Relaxed structures: amorphous As47Ge22Se31

A learned potential made each cell by melting and quenching, and DFT then relaxed it at 0 K.

A cell of the glass, with its volume free (As46Ge22Se31), relaxed in r2SCAN+rVV10:
99
Lattice="13.8294 0 0 0 13.8294 0 0 0 13.8294" pbc="T T T"
As 5.765 8.437 0.106
As 3.924 1.526 0.22
As 4.84 4.393 0.231
Se 13.725 10.313 0.191
Ge 9.747 12.026 0.22
Ge 9.758 4.222 0.674
Se 13.687 0.132 0.847
Se 2.281 7.208 0.833
Ge 10.729 7.605 1.028
Se 1.115 3.833 1.348
As 8.637 6.27 1.322
As 6.486 11.282 1.532
As 8.104 13.091 1.784
As 9.644 9.47 2.092
As 11.287 11.257 2.054
As 4.27 12.276 2.148
Se 2.913 10.246 2.166
Se 5.361 5.41 2.321
As 12.688 6.866 2.352
As 6.496 8.968 2.459
Se 10.939 3.437 2.567
Ge 3.55 6.893 2.811
Ge 5.724 0.915 3.099
Ge 9.659 12.377 3.644
Se 7.696 2.226 3.722
As 4.314 9.082 3.732
Ge 11.219 5.506 3.755
As 2.244 0.868 3.852
As 12.657 8.719 3.967
Se 10.863 0.555 4.1
Se 1.808 5.793 4.103
As 4.101 2.4 4.405
As 10.24 9.003 4.434
As 9.21 6.783 4.531
Se 5.999 12.714 4.739
As 0.245 1.975 4.783
As 0.523 11.721 4.826
Ge 12.848 13.656 5.183
As 2.62 12.848 5.418
Ge 8.098 12.084 5.728
Se 6.908 4.804 5.823
As 12.518 4.912 5.765
As 7.427 2.46 6.103
Ge 12.75 7.363 6.052
Ge 2.539 5.917 6.34
As 5.088 1.568 6.493
Se 4.56 7.085 6.696
Se 7.46 9.988 6.755
As 9.414 6.601 7.009
Ge 0.908 2.071 7.117
Se 1.11 7.863 7.091
As 13.621 11.03 7.107
Se 10.659 4.564 7.206
Se 12.088 12.852 7.313
As 2.439 0.148 7.581
Se 11.161 8.202 7.587
Se 8.648 13.464 7.612
As 2.117 4.115 7.945
As 5.906 5.454 7.9
Ge 4.45 3.408 7.993
As 3.529 10.75 8.122
As 5.194 12.56 8.523
Se 12.897 2.284 8.566
As 1.459 12.005 8.745
Ge 6.941 10.88 8.974
Ge 0.804 7.381 9.507
As 9.169 11.826 9.527
Se 7.25 2.706 9.783
As 12.879 5.786 10.011
Se 6.221 8.865 10.112
Ge 3.844 9.312 10.135
Ge 0.401 3.61 10.199
Se 3.043 7 10.221
As 4.928 2.697 10.287
Se 13.752 9.458 10.274
As 4.289 0.213 10.442
Se 9.78 4.777 10.788
Se 8.717 13.709 10.959
Se 12.14 12.55 11.262
Ge 2.244 12.343 11.427
Ge 7.773 3.924 11.757
Se 12.56 2.542 11.974
Se 2.37 2.14 12.191
As 6.012 5.615 12.193
As 3.119 10.165 12.296
As 1.004 8.925 12.419
As 12.989 6.23 12.46
As 10.552 13.827 12.542
Ge 11.283 4.518 12.61
Se 11.231 7.946 12.557
As 8.963 10.226 12.605
As 5.486 0.08 12.677
Ge 0.128 12.398 12.82
As 7.722 7.204 13.038
As 6.585 10.636 12.956
As 2.44 5.117 13.537
Ge 0.478 2.161 13.621
Se 8.208 2.558 13.71
As 3.462 12.986 13.757

A cell of the glass, with its volume free (As48Ge22Se31), relaxed in r2SCAN+rVV10:
101
Lattice="13.9643 0 0 0 13.9643 0 0 0 13.9643" pbc="T T T"
As 1.142 11.185 0.006
As 10.266 1.237 0.179
Se 2.879 5.393 0.357
As 3.159 12.393 0.686
Ge 10.986 12.879 0.729
As 1.988 0.596 1.047
Ge 2.953 7.72 0.982
Ge 8.179 0.361 1.163
As 11.773 9.615 1.212
Ge 6.018 9.67 1.25
Se 6.379 4.262 1.388
As 13.554 2.741 1.602
Ge 5.617 2.024 1.663
Se 8.905 12.138 1.692
Se 8.261 8.979 2.046
As 0.168 9.991 2.096
Se 0.887 7.707 2.258
As 12.803 13.131 2.425
Se 4.711 7.996 2.538
Se 3.472 1.669 2.631
Se 12.732 4.793 2.693
As 11.844 1.387 2.753
As 7.823 6.798 2.905
As 3.153 11.333 2.94
Se 5.591 11.757 2.966
Se 7.405 1.424 3.171
Ge 1.064 3.745 3.361
Ge 10.393 4.066 3.538
Se 10.138 6.583 3.616
As 11.504 12.03 4.24
As 2.258 13.098 4.341
As 2.588 6.013 4.506
Ge 13.491 10.611 4.628
As 6.9 7.743 5.04
Ge 12.292 1.65 5.119
Se 0.707 2.065 5.247
Se 4.166 4.325 5.325
Ge 5.889 12.346 5.296
Se 2.973 8.375 5.491
As 9.207 8.521 5.547
As 8.279 12.86 5.63
As 4.449 0.344 5.677
Se 12.759 8.64 5.723
Se 11.042 3.492 5.89
As 1.438 11.451 5.919
Se 0.715 5.671 6.027
As 11.679 13.506 6.235
As 7.424 5.662 6.325
Ge 0.956 7.991 6.596
As 6.371 1.806 6.709
As 8.136 10.627 6.774
As 5.681 10.684 7.121
Se 9.287 6.909 7.329
Ge 13.809 12.845 7.264
Ge 3.165 3.56 7.452
Ge 0.612 3.097 7.577
As 7.758 0.052 7.748
As 3.829 13.609 7.966
As 1.079 0.67 8.291
As 3.516 5.839 8.326
Ge 5.944 5.895 8.305
As 4.733 1.907 8.554
As 5.977 12.492 8.731
Se 9.208 10.325 8.903
Se 0.956 8.486 8.963
As 12.843 11.312 9.002
Se 10.247 3.835 9.24
Se 6.377 8.009 9.368
As 2.476 10.353 9.409
As 6.65 3.963 9.65
Se 0.133 4.931 9.936
As 11.123 7.345 10.024
Se 11.666 13.201 10.016
Ge 11.827 5.081 10.517
Ge 9.636 12.069 10.496
Ge 1.235 13.834 10.591
Ge 8.625 4.762 10.732
As 3.364 5.596 10.75
As 0.649 11.447 10.718
Ge 4.773 7.623 11.082
Se 8.028 13.672 11.235
Se 3.435 0.096 11.42
As 4.901 3.771 11.406
As 9.144 7.112 11.47
As 12.762 8.429 11.452
As 3.765 9.852 11.523
As 0.634 6.679 11.586
As 9.758 1.39 11.745
Se 0.034 1.025 12.271
Se 9.8 10.417 12.26
Se 8.452 3.214 12.611
Ge 2.353 1.897 12.854
As 11.649 4.425 12.886
As 1.983 9.051 13.045
Se 6.098 7.258 13.08
As 11.915 11.154 13.185
Ge 5.142 5.11 13.513
As 10.067 6.198 13.61
As 13.659 5.687 13.695
As 12.066 7.612 13.681
Se 6.149 0.527 13.854

A cell of the glass, with its volume free (As46Ge22Se31), relaxed in r2SCAN+rVV10:
99
Lattice="13.8742 0 0 0 13.8742 0 0 0 13.8742" pbc="T T T"
Ge 2.991 1.378 0.026
As 4.757 4.207 0.352
Ge 7.32 3.655 0.463
Se 7.725 6.196 0.592
Se 1.787 13.374 0.793
As 10.42 2.172 0.881
As 11.672 4.669 0.875
Ge 3.951 6.44 0.916
As 0.779 8.092 1.532
As 12.612 1.304 1.565
Se 7.354 10.182 1.737
Se 3.47 2.867 1.876
As 13.649 3.617 1.943
As 12.494 6.911 1.869
As 10.587 8.498 1.855
As 1.967 6.136 2.408
As 3.906 10.082 2.476
As 8.994 6.677 2.62
As 5.024 7.872 2.704
Se 13.338 11.032 2.818
Se 9.046 13.396 2.843
Ge 6.495 13.679 3.126
As 7.408 8.483 3.444
As 5.966 11.178 3.444
Ge 0.53 9.085 3.741
Se 8.325 3.057 3.852
As 12.223 0.849 3.999
As 12.544 3.923 4.138
As 9.704 11.443 4.184
As 3.341 7.025 4.342
As 0.789 1.064 4.372
As 11.82 6.287 4.375
Ge 12.094 12.289 4.428
As 2.796 9.427 4.655
Ge 9.212 1.035 4.968
As 0.794 3.395 5.323
Se 13.493 7.665 5.468
Se 4.8 2.609 5.573
Ge 6.945 3.684 5.641
Se 6.834 6.061 5.568
Se 6.92 13.696 5.69
Se 5.471 9.29 6.213
Se 3.092 12.368 6.341
Se 9.447 8.701 6.355
As 8.709 12.192 6.361
Ge 0.977 13.553 6.44
As 10.71 4.868 6.469
Se 13.026 11.97 6.625
Ge 8.853 6.405 6.879
Ge 7.567 10.072 6.986
Ge 13.803 2.815 7.554
Se 2.308 8.469 7.649
Se 11.628 1.752 7.685
Se 7.472 3.245 7.923
Ge 5.104 2.607 7.97
Ge 4.684 7.645 7.979
Ge 2.831 10.749 8.12
Se 1.443 1.101 8.297
As 11.716 5.793 8.526
Se 3.534 4.104 8.874
As 6.902 11.018 9.215
As 8.338 6.327 9.29
As 12.337 0.226 9.446
As 5.931 0.786 9.403
As 4.784 9.781 9.399
As 13.474 4.354 9.456
Se 1.236 6.143 9.541
Se 1.033 11.442 9.514
As 9.989 4.49 9.63
As 9.955 8.192 9.7
As 10.202 12.816 9.794
As 13.563 7.945 10.103
Se 4.174 13.214 10.178
Ge 8.13 9.489 10.644
As 1.483 9.544 10.958
As 8.905 0.433 11.241
Se 12.357 1.836 11.269
Ge 5.563 2.274 11.406
As 3.731 3.939 11.375
As 11.318 11.322 11.408
Se 7.337 3.774 11.812
Se 6.674 7.965 11.788
Ge 4.667 9.225 11.843
As 10.239 4.934 12.036
Ge 10.56 7.355 11.96
Se 1.891 2.533 12.129
Ge 5.467 12.768 12.148
As 12.664 4.861 12.47
As 12.979 7.358 12.469
As 9.21 10.699 12.465
Ge 0.639 12.887 12.482
Se 3.207 7.517 12.718
Ge 10.77 0.882 12.754
As 7.881 12.771 12.849
Se 0.523 10.417 12.956
Se 4.321 11.061 13.291
Se 11.915 12.649 13.367
As 5.392 0.953 13.478
As 9.132 8.389 13.736

A cell of the glass, with its volume free (As48Ge22Se31), relaxed in r2SCAN+rVV10:
101
Lattice="13.9947 0 0 0 13.9947 0 0 0 13.9947" pbc="T T T"
Ge 3.643 5.646 0.13
As 7.888 8.103 0.365
As 13.535 0.548 0.667
As 3.722 11.256 0.847
As 3.687 8.718 1.085
As 2.417 1.875 1.348
Ge 8.471 13.38 1.328
As 10.077 7.882 1.43
Se 7.5 1.62 1.766
As 1.102 3.978 1.768
As 8.783 9.928 1.828
As 4.566 2.942 2.133
As 10.864 2.143 2.275
As 12.614 12.82 2.328
As 3.246 5.083 2.514
Se 1.942 11.363 2.526
As 5.655 8.818 2.609
As 5.577 11.304 2.565
Se 6.945 5.502 2.779
As 10.453 13.835 2.879
Ge 8.957 6.565 3.16
As 8.755 2.817 3.449
Se 2.009 7.807 3.633
Se 10.916 5.316 3.748
Ge 12.691 2.199 3.961
Se 0.725 3.487 4.126
Ge 3.713 11.628 4.105
Se 13.775 0.041 4.151
Se 3.757 0.015 4.403
Ge 4.234 8.231 4.549
Se 12.695 8.786 4.465
As 7.498 13.192 5.004
As 5.11 5.952 5.227
Se 8.652 7.97 5.217
As 8.556 1.385 5.548
As 0.573 7.654 5.543
Se 10.614 11.583 5.488
As 6.253 2.281 5.91
Ge 10.785 6.511 5.935
As 4.01 10.15 6.121
As 5.389 13.936 6.189
Se 11.819 2.48 6.278
Ge 12.317 10.168 6.361
Se 0.339 11.478 6.43
Ge 7.295 6.312 6.486
As 13.366 4.323 6.641
Ge 12.84 0.031 6.746
As 9.089 4.61 6.68
Ge 1.698 9.553 6.763
Ge 8.769 12.242 6.94
As 3.268 3.504 7.036
As 3.328 5.943 6.975
Se 1.062 0.682 7.505
Se 7.961 10.196 7.862
Ge 1.058 2.996 7.954
Se 12.341 8.686 8.192
As 6.601 2.926 8.296
Se 12.345 5.329 8.587
As 9.552 13.958 8.67
Se 6.924 6.999 8.755
Ge 9.908 4.642 9.032
Ge 4.592 6.545 8.973
As 1.489 8.529 8.986
As 4.262 2.728 9.148
Ge 7.308 0.823 9.335
Se 5.795 12.974 9.258
Se 3.848 8.71 9.595
Ge 7.451 11.362 9.877
As 13.097 11.894 10.031
Ge 11.312 10.103 10.078
As 10.527 2.577 10.384
As 0.916 3.013 10.434
Ge 12.612 3.858 10.548
Ge 0.936 10.375 10.512
As 4.281 4.717 10.623
As 9.507 12.475 10.635
As 1.849 5.31 10.685
As 9.904 6.431 10.768
Se 2.968 11.528 11.057
As 1.959 13.665 11.541
Se 7.282 1.617 11.579
As 6.571 10.044 11.721
As 12.161 5.866 11.895
Se 8.398 5.223 12.131
As 12.15 8.853 12.263
As 8.813 9.145 12.297
Se 4.109 0.416 12.4
Ge 12.859 12.339 12.42
Se 0.552 9.022 12.454
Ge 8.356 13.619 12.634
As 9.686 3.236 12.673
Se 11.892 0.519 12.877
As 3.051 2.474 12.967
Se 1.483 5.375 13.095
Se 6.409 12.003 13.054
Se 4.703 7.533 13.194
As 0.976 12.753 13.637
Se 11.496 4.516 13.725
As 9.515 11.041 13.731
Se 5.104 3.631 13.783
As 11.91 10.631 13.916

A cell of the glass, with its volume free (As46Ge22Se31), relaxed in r2SCAN+rVV10:
99
Lattice="13.8071 0 0 0 13.8071 0 0 0 13.8071" pbc="T T T"
As 12.929 3.405 0.021
As 9.96 1.356 0.202
As 7.534 2.052 0.447
As 7.459 4.544 0.497
As 4.614 6.144 0.525
As 9.874 4.939 0.622
As 4.035 9.952 0.641
As 7.73 8.771 0.903
As 11.73 11.676 1.076
As 7.649 12.494 1.214
Se 4.193 0.589 1.297
Se 11.845 9.298 1.518
As 1.213 8.627 2.348
Ge 6.098 0.041 2.591
As 7.254 10.532 2.626
Se 0.935 1.879 2.686
Se 1.385 6.226 2.675
Ge 3.764 6.465 2.794
Se 7.465 1.98 2.89
As 3.677 8.96 2.854
Se 1.809 11.897 2.894
As 10.417 12.626 2.969
Ge 2.643 0.329 3.097
As 9.717 7.047 3.288
Se 11.232 2.575 3.353
As 9.511 10.459 3.769
Se 11.996 6.577 3.877
Se 8.426 5.122 3.999
Ge 12.957 1.118 4.198
Ge 3.655 11.054 4.252
Se 4.782 5.094 4.389
As 12.289 12.616 4.478
Ge 11.964 4.376 4.769
As 5.436 12.824 4.758
As 6.215 8.306 5.002
As 3.734 0.72 5.257
Ge 8.309 7.111 5.302
As 0.483 4.137 5.439
Se 0.811 10.715 5.743
As 8.645 11.582 5.803
Se 2.606 7.616 6.141
As 0.071 1.897 6.343
Ge 4.763 6.677 6.265
As 2.994 10.119 6.53
As 6.681 10.189 6.514
As 10.5 3.995 6.681
Ge 6.623 1.027 6.8
Se 11.574 8.839 6.773
Se 6.789 3.577 7.156
Ge 3.265 12.827 7.211
As 11.598 1.832 7.279
As 13.8 5.688 7.286
Se 3.095 3.601 7.496
Ge 10.262 10.71 7.454
Se 8.696 6.809 7.623
Ge 13.287 10.222 7.634
Ge 4.988 4.886 8.159
Se 11.997 12.17 8.199
Ge 7.616 8.834 8.313
Se 8.389 0.241 8.535
Se 4.864 0.535 8.53
As 11.707 5.213 8.484
Se 1.336 13.348 8.639
As 1.572 4.761 8.948
Ge 8.627 2.79 8.971
Ge 4.768 10.638 9.056
Se 0.824 9.345 9.357
As 11.927 2.955 9.496
Se 9.151 10.201 9.484
Ge 6.471 12.707 9.593
Se 5.805 8.485 9.751
As 0.52 2.724 9.924
Ge 1.398 11.552 10.192
Ge 4.839 5.128 10.779
Se 8.807 6.243 10.941
Se 7.356 2.582 11.016
Se 3.877 2.962 11.22
Se 3.326 6.98 11.152
Se 3.503 11.034 11.16
As 12.48 0.291 11.5
As 11.925 10.426 11.45
Ge 7.131 4.811 11.834
As 0.451 4.206 11.916
Se 6.529 13.567 11.884
As 10.003 13.77 11.894
As 13.688 12.011 12.116
Se 12.221 6.661 12.384
As 8.179 10.051 12.633
As 10.709 3.353 12.74
Ge 10.229 11.526 12.938
Se 1.757 0.837 12.952
As 9.906 6.965 12.994
As 2.372 3.191 13.087
Ge 12.861 8.864 13.148
As 6.304 11.584 13.187
As 2.36 6.468 13.326
As 5.554 8.272 13.509
As 1.718 8.871 13.677
As 13.285 0.952 13.769

A cell of the glass, with its volume free (As48Ge22Se31), relaxed in r2SCAN+rVV10:
101
Lattice="13.9401 0 0 0 13.9401 0 0 0 13.9401" pbc="T T T"
Ge 7.614 4.174 0.076
Ge 13.465 2.552 0.164
As 4.87 7.545 0.199
Ge 11.645 8.402 0.352
As 3.085 10.911 0.411
Se 4.961 1.414 0.587
Ge 7.227 0.602 0.751
As 5.304 9.901 0.819
As 2.563 7.321 0.995
As 13.563 4.861 1.118
Se 13.593 12.671 1.377
Se 10.263 13.845 1.404
As 9.986 6.938 1.49
Se 13.562 8.992 1.562
Ge 11.409 11.777 1.601
Ge 12.456 0.867 1.764
As 3.082 5.034 1.836
Se 10.135 3.215 2.156
Se 2.236 0.7 2.417
Ge 11.484 5.182 2.365
As 6.068 7.115 2.381
As 7.835 3.878 2.553
As 1.048 4.383 3.071
Ge 7.18 1.436 3.179
As 5.11 9.292 3.203
As 4.006 13.273 3.187
As 2.888 8.18 3.324
As 4.234 6.114 3.745
Se 10.97 10.961 3.757
Ge 13.066 9.659 3.896
Se 12.707 1.512 4.097
Se 0.331 6.373 4.272
Se 9.062 0.41 4.4
Ge 1.008 0.753 4.48
As 12.061 5.44 4.78
Se 2.893 11.693 4.79
As 0.557 12.29 4.81
As 5.219 0.849 4.887
Se 4.006 2.852 5.019
As 11.399 7.814 5.098
As 8.923 8.229 5.248
Se 9.033 4.442 5.853
Se 0.47 3.485 6.343
Se 6 11.793 6.436
Ge 2.279 1.726 6.471
As 8.335 1.002 6.608
Ge 8.156 6.441 6.75
As 13.429 10.054 6.815
Se 8.964 9.928 6.912
Ge 3.989 13.208 7.005
Se 1.96 7.059 7.095
As 5.871 6.091 7.25
As 11.842 11.95 7.193
As 0.092 13.181 7.172
As 12.343 7.881 7.384
Ge 7.714 3.339 7.637
As 5.382 8.392 7.72
Ge 7.052 13.279 7.909
As 11.926 2.905 7.993
Ge 1.25 4.954 8.003
Ge 10.303 1.013 8.085
As 3.234 11.115 8.389
Ge 10.388 8.841 8.493
As 0.812 11.316 8.578
Se 5.299 0.686 8.811
Se 3.198 3.864 8.771
As 3.267 7.931 8.943
Se 9.304 6.729 9.067
Se 9.716 3.105 9.314
Se 13.293 1.675 9.552
Se 13.403 5.45 9.552
As 8.28 12.148 9.727
As 11.911 12.08 9.711
Ge 3.93 5.769 9.984
Se 6.172 9.121 10.014
As 10.119 13.679 10.183
As 6.228 4.998 10.516
Ge 7.343 7.185 10.595
As 10.814 10.054 10.576
As 13.102 9.075 10.821
As 2.986 11.543 10.929
Ge 13.571 3.562 11.036
As 6.951 1.519 11.07
As 0.777 12.648 11.127
As 2.778 1.781 11.262
As 6.55 13.017 11.369
Se 2.466 5.848 11.852
Ge 4.967 2.343 12.33
Se 12.503 7.307 12.334
As 2.333 9.565 12.348
Se 11.734 3.329 12.521
As 1.632 3.611 12.523
As 0.077 10.67 12.554
Se 8.179 7.75 12.729
As 5.468 4.712 12.902
As 4.012 12.743 12.908
As 1.93 0.119 12.957
Se 8.438 1.997 13.076
As 9.464 5.761 13.288
Se 7.63 12.502 13.485
Se 10.484 10.438 13.805
